Relaxed structures: FrAg2CuSe2

One point defect at a time was put into FrAg2CuSe2: Ag-on-Cu antisite; Ag vacancy; Fr vacancy. The perfect cell has 24 atoms. Its lattice was held, and the atoms relaxed.

FrAg2CuSe2 (C2/m), relaxed in r2SCAN+D4:
{"group": "C2/m", "cell": {"a": 9.491, "b": 5.939, "c": 6.948, "beta": 90.82}, "sites": [["Ag", "4f", 0.25, 0.25, 0.5], ["Cu", "2d", 0, 0.5, 0.5], ["Fr", "2a", 0, 0, 0], ["Se", "4i", 0.15, 0.5, 0.7567]]}

A neutral Ag-on-Cu antisite in FrAg2CuSe2 (C2/m), 24-atom cell, relaxed in r2SCAN:
{"group": "C2/m", "cell": {"a": 14.146, "b": 11.95, "c": 9.567, "beta": 90.9}, "sites": [["Ag", "2c", 0, 0, 0.5], ["Ag", "8j", 0.0011, 0.3754, 0.7474], ["Ag", "8j", 0.0068, 0.1255, 0.7637], ["Cu", "2d", 0, 0.5, 0.5], ["Cu", "4g", 0, 0.2558, 0], ["Fr", "4f", 0.25, 0.25, 0.5], ["Fr", "4i", 0.2455, 0.5, 0.9901], ["Se", "4i", 0.1269, 0.5, 0.6467], ["Se", "4i", 0.1342, 0, 0.6718], ["Se", "8j", 0.1244, 0.2511, 0.1525]]}

A neutral Ag-on-Cu antisite in FrAg2CuSe2 (C2/m), 24-atom cell, relaxed in PBEsol:
{"group": "C2/m", "cell": {"a": 13.835, "b": 11.778, "c": 9.437, "beta": 90.57}, "sites": [["Ag", "2c", 0, 0, 0.5], ["Ag", "8j", 0.0009, 0.3754, 0.7477], ["Ag", "8j", 0.0064, 0.1255, 0.7631], ["Cu", "2d", 0, 0.5, 0.5], ["Cu", "4g", 0, 0.2559, 0], ["Fr", "4f", 0.25, 0.25, 0.5], ["Fr", "4i", 0.2458, 0.5, 0.9906], ["Se", "4i", 0.1292, 0.5, 0.6476], ["Se", "4i", 0.1361, 0, 0.6711], ["Se", "8j", 0.1271, 0.2511, 0.1528]]}

A neutral Ag-on-Cu antisite in FrAg2CuSe2 (C2/m), 24-atom cell, relaxed in r2SCAN+D4:
{"group": "C2/m", "cell": {"a": 13.896, "b": 11.878, "c": 9.491, "beta": 90.82}, "sites": [["Ag", "2c", 0, 0, 0.5], ["Ag", "8j", 0.0013, 0.3753, 0.7471], ["Ag", "8j", 0.0067, 0.1255, 0.7638], ["Cu", "2d", 0, 0.5, 0.5], ["Cu", "4g", 0, 0.2564, 0], ["Fr", "4f", 0.25, 0.25, 0.5], ["Fr", "4i", 0.2455, 0.5, 0.99], ["Se", "4i", 0.1299, 0.5, 0.646], ["Se", "4i", 0.1368, 0, 0.6711], ["Se", "8j", 0.1271, 0.2514, 0.152]]}

A neutral Ag vacancy in FrAg2CuSe2 (C2/m), 24-atom cell, spin-polarized, relaxed in r2SCAN:
23
Lattice="-0.1789 5.9752 7.0706 -0.1789 -5.9752 7.0706 9.567 0 0.0917" pbc="T T T"
Se 3.285 0.054 1.913
Ag 2.296 -1.477 3.584
Ag 7.082 -1.491 3.605
Cu 4.719 -0.023 3.613
Ag 7.086 1.494 3.604
Se 1.32 2.933 5.204
Se 1.277 -2.998 5.312
Se 6.122 0.002 5.397
Fr -0.131 0.035 7.036
Fr 4.52 3.039 7.094
Fr -0.094 5.924 7.093
Fr 4.557 -3.022 7.151
Se 7.87 -2.989 8.882
Se 3.149 0.01 8.875
Se 7.874 2.987 8.897
Ag 2.13 -1.511 10.603
Ag 2.123 1.494 10.629
Cu 9.274 -2.965 10.666
Ag 6.91 -1.496 10.673
Cu 4.528 -0.007 10.674
Ag 6.907 1.494 10.675
Cu 9.286 2.995 10.675
Se 5.94 0.001 12.452

A neutral Ag vacancy in FrAg2CuSe2 (C2/m), 24-atom cell, spin-polarized, relaxed in PBEsol:
23
Lattice="-0.1553 5.889 6.9159 -0.1553 -5.889 6.9159 9.4361 0 0.1184" pbc="T T T"
Fr 0.089 -0.015 0.046
Se 3.302 -0.027 1.763
Ag 2.32 -1.486 3.464
Ag 7.008 -1.482 3.546
Cu 4.687 -0.05 3.501
Ag 6.999 1.472 3.547
Se 1.304 -2.927 5.227
Se 1.261 2.971 5.212
Se 6.048 -0.011 5.314
Fr -0.11 0.05 6.856
Fr 4.474 2.96 6.929
Fr 4.518 -2.995 7.035
Se 7.795 -2.933 8.695
Se 3.103 -0.018 8.664
Se 7.803 2.934 8.693
Cu -0.228 2.961 10.349
Ag 2.087 -1.459 10.427
Ag 2.126 1.472 10.403
Cu 9.156 -2.894 10.508
Ag 6.836 -1.463 10.464
Cu 4.481 -0.017 10.458
Ag 6.844 1.472 10.463
Se 5.885 0.01 12.233

A neutral Ag vacancy in FrAg2CuSe2 (C2/m), 24-atom cell, spin-polarized, relaxed in r2SCAN+D4:
23
Lattice="-0.1716 5.9391 6.9459 -0.1716 -5.9391 6.9459 9.4903 0 0.098" pbc="T T T"
Se 2.941 0.519 2.203
Cu 0.034 2.765 3.27
Ag 7.032 1.485 3.546
Cu 9.367 -2.944 3.569
Ag 6.969 -1.435 3.6
Ag 2.155 -1.316 3.67
Cu 4.54 0.205 3.725
Se 1.632 2.45 4.792
Se 1.25 -3.021 5.274
Se 6.056 0.073 5.4
Fr -0.019 5.736 6.79
Fr 4.568 -2.987 6.953
Fr -0.166 0.017 6.988
Fr 4.421 3.173 7.151
Se 7.836 -3.043 8.639
Se 3.152 0.051 8.667
Se 7.777 3.038 8.743
Ag 2.247 -1.654 10.271
Ag 6.923 -1.535 10.439
Ag 2.115 1.485 10.443
Cu 4.525 -0.026 10.47
Ag 6.86 1.485 10.492
Se 5.943 -0.068 12.242

A neutral Fr vacancy in FrAg2CuSe2 (C2/m), 24-atom cell, relaxed in r2SCAN:
{"group": "C2/m", "cell": {"a": 14.146, "b": 11.95, "c": 9.567, "beta": 90.9}, "sites": [["Ag", "8j", 0.2482, 0.3748, 0.7523], ["Ag", "8j", 0.25, 0.3757, 0.2502], ["Cu", "4e", 0.25, 0.25, 0], ["Cu", "4i", 0.248, 0.5, 0.5015], ["Fr", "2b", 0, 0.5, 0], ["Fr", "4h", 0, 0.2446, 0.5], ["Se", "4i", 0.1235, 0.5, 0.3491], ["Se", "4i", 0.1276, 0, 0.3473], ["Se", "8j", 0.1246, 0.2473, 0.8502]]}

A neutral Fr vacancy in FrAg2CuSe2 (C2/m), 24-atom cell, relaxed in PBEsol:
{"group": "C2/m", "cell": {"a": 13.835, "b": 11.778, "c": 9.437, "beta": 90.57}, "sites": [["Ag", "8j", 0.2475, 0.3747, 0.7521], ["Ag", "8j", 0.2497, 0.3758, 0.2503], ["Cu", "4e", 0.25, 0.25, 0], ["Cu", "4i", 0.2478, 0.5, 0.5015], ["Fr", "2b", 0, 0.5, 0], ["Fr", "4h", 0, 0.2444, 0.5], ["Se", "4i", 0.1207, 0.5, 0.3485], ["Se", "4i", 0.1255, 0, 0.3462], ["Se", "8j", 0.1219, 0.2466, 0.85]]}

A neutral Fr vacancy in FrAg2CuSe2 (C2/m), 24-atom cell, relaxed in r2SCAN+D4:
{"group": "C2/m", "cell": {"a": 13.896, "b": 11.878, "c": 9.491, "beta": 90.82}, "sites": [["Ag", "8j", 0.2463, 0.3741, 0.7536], ["Ag", "8j", 0.25, 0.3763, 0.2505], ["Cu", "4e", 0.25, 0.25, 0], ["Cu", "4i", 0.2475, 0.5, 0.5032], ["Fr", "2b", 0, 0.5, 0], ["Fr", "4h", 0, 0.2431, 0.5], ["Se", "4i", 0.1205, 0.5, 0.3505], ["Se", "4i", 0.1262, 0, 0.3439], ["Se", "8j", 0.1209, 0.2446, 0.8522]]}
